Relaxed surfaces of PdSe2 (Pa-3)

Miller indices refer to the conventional cell with roughly a = 6.1 Å. A slab's termination, or an adsorbate's site, needn't be the most stable one. Unless it was free, the lattice is the bulk crystal's, which may come from another functional.

A (100) slab with CO added as an adsorbate (COPd8Se16), relaxed in r2SCAN with the first 12 atoms held:
26
Lattice="6.2368 0 0 0 6.2368 0 0 0 25.0155" pbc="T T F"
Se 2.372 2.299 5.742
Se 0.746 5.417 5.742
Pd 0.048 3.067 6.476
Pd 3.071 6.186 6.476
Se 5.533 0.664 6.96
Se 3.822 3.783 6.96
Se 2.429 0.77 9.026
Se 0.69 3.888 9.026
Pd -0.001 0.068 9.652
Pd 3.119 3.187 9.652
Se 5.537 2.486 10.336
Se 3.819 5.605 10.336
Se 2.416 2.445 12.105
Se 0.679 5.589 12.173
Pd 3.136 0.049 12.822
Pd 6.233 3.116 12.851
Se 3.801 3.867 13.399
Se 5.569 0.692 13.612
Se 2.401 0.715 15.314
Se 0.621 3.762 15.329
Pd 3.051 3.109 15.869
Pd 6.171 0.029 16.101
Se 3.647 5.447 16.649
Se 5.365 2.485 16.664
C 0.419 5.933 17.979
O 0.591 5.833 19.096
